Relaxed crystal structures

AgAsSe2 (R-3m), relaxed in r2SCANh:
{"group": "R-3m", "cell": {"a": 3.881, "c": 19.666}, "sites": [["Ag", "3a", 0, 0, 0], ["As", "3b", 0, 0, 0.5], ["Se", "6c", 0, 0, 0.2446]]}

Ag8GeAs7Se16 (P-1), relaxed in r2SCANh:
{"group": "P-1", "cell": {"a": 8.858, "b": 9.004, "c": 10.426, "alpha": 64.9, "beta": 76.31, "gamma": 71.07}, "sites": [["Ag", "2i", 0.0636, 0.42, 0.6848], ["Ag", "2i", 0.1856, 0.3281, 0.0461], ["Ag", "2i", 0.2963, 0.1928, 0.4524], ["Ag", "2i", 0.4406, 0.0661, 0.8318], ["Ge", "1a", 0, 0, 0], ["As", "1h", 0.5, 0.5, 0.5], ["As", "2i", 0.1295, 0.9075, 0.3671], ["As", "2i", 0.2604, 0.7528, 0.7439], ["As", "2i", 0.3641, 0.6001, 0.1441], ["Se", "2i", 0.0359, 0.2039, 0.3423], ["Se", "2i", 0.1147, 0.6489, 0.0461], ["Se", "2i", 0.1866, 0.059, 0.7342], ["Se", "2i", 0.2343, 0.5364, 0.3925], ["Se", "2i", 0.2617, 0.987, 0.1112], ["Se", "2i", 0.3327, 0.4123, 0.7603], ["Se", "2i", 0.3832, 0.8362, 0.4788], ["Se", "2i", 0.468, 0.2974, 0.1753]]}

Ag8MnAs7Se16 (P-1), relaxed in r2SCANh:
{"group": "P-1", "cell": {"a": 9.093, "b": 9.152, "c": 10.21, "alpha": 75.44, "beta": 66.19, "gamma": 73.67}, "sites": [["Ag", "2i", 0.0604, 0.448, 0.799], ["Ag", "2i", 0.2139, 0.3025, 0.4368], ["Ag", "2i", 0.3825, 0.1604, 0.0252], ["Ag", "2i", 0.4468, 0.0372, 0.6628], ["Mn", "1a", 0, 0, 0], ["As", "1h", 0.5, 0.5, 0.5], ["As", "2i", 0.0753, 0.8932, 0.6486], ["As", "2i", 0.2461, 0.7367, 0.2496], ["As", "2i", 0.3404, 0.6405, 0.8689], ["Se", "2i", 0.0418, 0.1501, 0.7244], ["Se", "2i", 0.0527, 0.7364, 0.8893], ["Se", "2i", 0.1901, 0.5874, 0.4918], ["Se", "2i", 0.2056, 0.0852, 0.3114], ["Se", "2i", 0.2547, 0.5215, 0.138], ["Se", "2i", 0.3232, 0.9407, 0.9304], ["Se", "2i", 0.3622, 0.391, 0.7899], ["Se", "2i", 0.4753, 0.7685, 0.5645]]}

AgAsSe2 (P-1), no spin, relaxed in r2SCANh:
{"group": "P-1", "cell": {"a": 8.966, "b": 9.212, "c": 10.227, "alpha": 75.43, "beta": 65.03, "gamma": 73.39}, "sites": [["Ag", "2i", 0.0595, 0.4434, 0.8081], ["Ag", "2i", 0.1959, 0.3209, 0.4278], ["Ag", "2i", 0.3571, 0.1762, 0.0416], ["Ag", "2i", 0.4534, 0.0474, 0.6666], ["As", "1a", 0, 0, 0], ["As", "1h", 0.5, 0.5, 0.5], ["As", "2i", 0.1022, 0.8965, 0.6278], ["As", "2i", 0.2411, 0.7407, 0.2486], ["As", "2i", 0.3494, 0.6442, 0.8598], ["Se", "2i", 0.0554, 0.1532, 0.7232], ["Se", "2i", 0.0535, 0.7415, 0.8875], ["Se", "2i", 0.1772, 0.6087, 0.5013], ["Se", "2i", 0.1891, 0.0693, 0.3355], ["Se", "2i", 0.2569, 0.5174, 0.146], ["Se", "2i", 0.3314, 0.947, 0.9383], ["Se", "2i", 0.3654, 0.3957, 0.7928], ["Se", "2i", 0.4897, 0.7637, 0.573]]}

Ag8CuAs7Se16 (P-1), relaxed in r2SCANh:
{"group": "P-1", "cell": {"a": 8.976, "b": 9.016, "c": 10.273, "alpha": 66.58, "beta": 75.17, "gamma": 73.34}, "sites": [["Ag", "2i", 0.0712, 0.443, 0.6772], ["Ag", "2i", 0.1778, 0.384, 0.0214], ["Ag", "2i", 0.2911, 0.2162, 0.4424], ["Ag", "2i", 0.4591, 0.0593, 0.8049], ["Cu", "1a", 0, 0, 0], ["As", "1h", 0.5, 0.5, 0.5], ["As", "2i", 0.1062, 0.9349, 0.3442], ["As", "2i", 0.2691, 0.7566, 0.7442], ["As", "2i", 0.3321, 0.6609, 0.1287], ["Se", "2i", 0.0735, 0.686, 0.065], ["Se", "2i", 0.0858, 0.2231, 0.2967], ["Se", "2i", 0.147, 0.0446, 0.7267], ["Se", "2i", 0.2221, 0.5412, 0.42], ["Se", "2i", 0.2616, 0.9524, 0.1079], ["Se", "2i", 0.3633, 0.3693, 0.7761], ["Se", "2i", 0.4219, 0.8126, 0.5053], ["Se", "2i", 0.4792, 0.7463, 0.8623]]}

Ag8InAs7Se16 (P-1), no spin, relaxed in r2SCANh:
{"group": "P-1", "cell": {"a": 9.404, "b": 8.986, "c": 10.299, "alpha": 64.35, "beta": 74.67, "gamma": 73.13}, "sites": [["Ag", "2i", 0.0346, 0.4574, 0.6486], ["Ag", "2i", 0.1646, 0.3632, 0.0301], ["Ag", "2i", 0.3206, 0.1949, 0.4177], ["Ag", "2i", 0.4318, 0.0648, 0.8038], ["In", "1a", 0, 0, 0], ["As", "1h", 0.5, 0.5, 0.5], ["As", "2i", 0.1097, 0.9044, 0.3682], ["As", "2i", 0.261, 0.7605, 0.7481], ["As", "2i", 0.3585, 0.6474, 0.1474], ["Se", "2i", 0.0529, 0.6653, 0.0758], ["Se", "2i", 0.0743, 0.1956, 0.3228], ["Se", "2i", 0.1502, 0.0562, 0.7157], ["Se", "2i", 0.2477, 0.5043, 0.426], ["Se", "2i", 0.2634, 0.944, 0.118], ["Se", "2i", 0.396, 0.3657, 0.7929], ["Se", "2i", 0.3876, 0.824, 0.4957], ["Se", "2i", 0.476, 0.7507, 0.8465]]}

Ag8SnAs7Se16 (P-1), relaxed in r2SCANh:
{"group": "P-1", "cell": {"a": 8.918, "b": 9.097, "c": 10.53, "alpha": 64.66, "beta": 76.45, "gamma": 71.12}, "sites": [["Ag", "2i", 0.0644, 0.4078, 0.6888], ["Ag", "2i", 0.1905, 0.3195, 0.0494], ["Ag", "2i", 0.2984, 0.1902, 0.4534], ["Ag", "2i", 0.4365, 0.0623, 0.8361], ["Sn", "1a", 0, 0, 0], ["As", "1h", 0.5, 0.5, 0.5], ["As", "2i", 0.128, 0.9069, 0.373], ["As", "2i", 0.2684, 0.735, 0.7389], ["As", "2i", 0.3594, 0.5968, 0.1476], ["Se", "2i", 0.0372, 0.1987, 0.3514], ["Se", "2i", 0.1201, 0.6335, 0.0459], ["Se", "2i", 0.1919, 0.0747, 0.731], ["Se", "2i", 0.235, 0.5367, 0.3925], ["Se", "2i", 0.2698, 0.9893, 0.1158], ["Se", "2i", 0.3269, 0.4324, 0.7566], ["Se", "2i", 0.3834, 0.8341, 0.4755], ["Se", "2i", 0.4693, 0.3003, 0.1813]]}

Ag8MgAs7Se16 (P-1), relaxed in r2SCANh:
{"group": "P-1", "cell": {"a": 9.019, "b": 9.064, "c": 10.316, "alpha": 66.37, "beta": 75.07, "gamma": 73.26}, "sites": [["Ag", "2i", 0.0639, 0.443, 0.6697], ["Ag", "2i", 0.1856, 0.3678, 0.0266], ["Ag", "2i", 0.2993, 0.2189, 0.4314], ["Ag", "2i", 0.4463, 0.0623, 0.8002], ["Mg", "1a", 0, 0, 0], ["As", "1h", 0.5, 0.5, 0.5], ["As", "2i", 0.1083, 0.9289, 0.3485], ["As", "2i", 0.2678, 0.754, 0.7448], ["As", "2i", 0.3383, 0.6575, 0.1295], ["Se", "2i", 0.0779, 0.6687, 0.0693], ["Se", "2i", 0.0831, 0.215, 0.3027], ["Se", "2i", 0.1489, 0.0447, 0.7219], ["Se", "2i", 0.228, 0.5364, 0.4199], ["Se", "2i", 0.2645, 0.9484, 0.1106], ["Se", "2i", 0.3654, 0.3687, 0.7773], ["Se", "2i", 0.4165, 0.8123, 0.5048], ["Se", "2i", 0.4791, 0.747, 0.86]]}

Ag8ScAs7Se16 (P-1), relaxed in r2SCANh:
{"group": "P-1", "cell": {"a": 8.84, "b": 9.045, "c": 10.451, "alpha": 64.51, "beta": 87.72, "gamma": 71.34}, "sites": [["Ag", "2i", 0.061, 0.0996, 0.3138], ["Ag", "2i", 0.188, 0.3725, 0.9505], ["Ag", "2i", 0.2921, 0.6468, 0.5388], ["Ag", "2i", 0.4425, 0.8937, 0.1707], ["Sc", "1a", 0, 0, 0], ["As", "1f", 0.5, 0, 0.5], ["As", "2i", 0.1293, 0.2731, 0.632], ["As", "2i", 0.2633, 0.4825, 0.2562], ["As", "2i", 0.3645, 0.7413, 0.8574], ["Se", "2i", 0.0386, 0.54, 0.6613], ["Se", "2i", 0.1154, 0.6948, 0.963], ["Se", "2i", 0.1792, 0.812, 0.2557], ["Se", "2i", 0.2352, 0.924, 0.6065], ["Se", "2i", 0.2606, 0.0917, 0.8879], ["Se", "2i", 0.3254, 0.1897, 0.2395], ["Se", "2i", 0.3867, 0.3074, 0.5283], ["Se", "2i", 0.4656, 0.4734, 0.8253]]}

Ag8GaAs7Se16 (P-1), relaxed in r2SCANh:
{"group": "P-1", "cell": {"a": 9.006, "b": 9.247, "c": 10.123, "alpha": 75.35, "beta": 65.29, "gamma": 72.87}, "sites": [["Ag", "2i", 0.0554, 0.4319, 0.8279], ["Ag", "2i", 0.1433, 0.3293, 0.4637], ["Ag", "2i", 0.3006, 0.1851, 0.0686], ["Ag", "2i", 0.4343, 0.0661, 0.6983], ["Ga", "1a", 0, 0, 0], ["As", "1h", 0.5, 0.5, 0.5], ["As", "2i", 0.154, 0.8649, 0.6274], ["As", "2i", 0.2629, 0.754, 0.2512], ["As", "2i", 0.3976, 0.6224, 0.8729], ["Se", "2i", 0.0058, 0.7581, 0.9352], ["Se", "2i", 0.1343, 0.1087, 0.7028], ["Se", "2i", 0.1674, 0.5627, 0.5658], ["Se", "2i", 0.2436, 0.9827, 0.3505], ["Se", "2i", 0.309, 0.4269, 0.1705], ["Se", "2i", 0.3251, 0.8867, 0.9932], ["Se", "2i", 0.4453, 0.3489, 0.7757], ["Se", "2i", 0.4459, 0.7632, 0.6115]]}

Ag8AlAs7Se16 (P-1), relaxed in r2SCANh:
{"group": "P-1", "cell": {"a": 8.934, "b": 9.033, "c": 10.25, "alpha": 76.93, "beta": 65.81, "gamma": 72.65}, "sites": [["Ag", "2i", 0.0584, 0.4458, 0.8163], ["Ag", "2i", 0.207, 0.3088, 0.4298], ["Ag", "2i", 0.3626, 0.1869, 0.0509], ["Ag", "2i", 0.4419, 0.0578, 0.6858], ["Al", "1a", 0, 0, 0], ["As", "1h", 0.5, 0.5, 0.5], ["As", "2i", 0.113, 0.9024, 0.6174], ["As", "2i", 0.2398, 0.7372, 0.2534], ["As", "2i", 0.3445, 0.6432, 0.8678], ["Se", "2i", 0.0509, 0.7511, 0.8962], ["Se", "2i", 0.0555, 0.1492, 0.7328], ["Se", "2i", 0.1754, 0.5972, 0.4947], ["Se", "2i", 0.1926, 0.0488, 0.3525], ["Se", "2i", 0.2614, 0.5107, 0.1332], ["Se", "2i", 0.3098, 0.9633, 0.954], ["Se", "2i", 0.3704, 0.3971, 0.7873], ["Se", "2i", 0.4749, 0.7812, 0.5654]]}

Ag8AlAs7Se16 (P-1), no spin, relaxed in r2SCANh:
{"group": "P-1", "cell": {"a": 8.903, "b": 9.269, "c": 10.179, "alpha": 75.57, "beta": 65.36, "gamma": 73.44}, "sites": [["Ag", "2i", 0.0591, 0.4453, 0.8055], ["Ag", "2i", 0.1965, 0.3208, 0.43], ["Ag", "2i", 0.3631, 0.1723, 0.0381], ["Ag", "2i", 0.4484, 0.0438, 0.6638], ["Al", "1a", 0, 0, 0], ["As", "1h", 0.5, 0.5, 0.5], ["As", "2i", 0.0925, 0.8975, 0.6382], ["As", "2i", 0.2447, 0.7395, 0.2496], ["As", "2i", 0.3504, 0.6468, 0.8601], ["Se", "2i", 0.0513, 0.7501, 0.8932], ["Se", "2i", 0.0488, 0.146, 0.7347], ["Se", "2i", 0.1758, 0.6058, 0.4999], ["Se", "2i", 0.1969, 0.0744, 0.3305], ["Se", "2i", 0.257, 0.5217, 0.1438], ["Se", "2i", 0.3121, 0.9565, 0.9379], ["Se", "2i", 0.3631, 0.4005, 0.7945], ["Se", "2i", 0.4868, 0.763, 0.5719]]}

Ag8BAs7Se16 (P-1), relaxed in r2SCANh:
{"group": "P-1", "cell": {"a": 8.996, "b": 9.019, "c": 10.611, "alpha": 111.57, "beta": 92.84, "gamma": 108.67}, "sites": [["Ag", "2i", 0.0247, 0.8559, 0.3033], ["Ag", "2i", 0.1887, 0.6619, 0.9474], ["Ag", "2i", 0.337, 0.4019, 0.5948], ["Ag", "2i", 0.3984, 0.1172, 0.1911], ["B", "1a", 0, 0, 0], ["As", "1f", 0.5, 0, 0.5], ["As", "2i", 0.1321, 0.7801, 0.6225], ["As", "2i", 0.2193, 0.492, 0.2814], ["As", "2i", 0.4089, 0.2288, 0.8681], ["Se", "2i", 0.0282, 0.4572, 0.6948], ["Se", "2i", 0.0431, 0.1931, 0.9648], ["Se", "2i", 0.1513, 0.2374, 0.3382], ["Se", "2i", 0.2113, 0.0255, 0.5576], ["Se", "2i", 0.289, 0.94, 0.8555], ["Se", "2i", 0.3588, 0.8288, 0.2218], ["Se", "2i", 0.4054, 0.6812, 0.5022], ["Se", "2i", 0.4764, 0.6333, 0.8862]]}
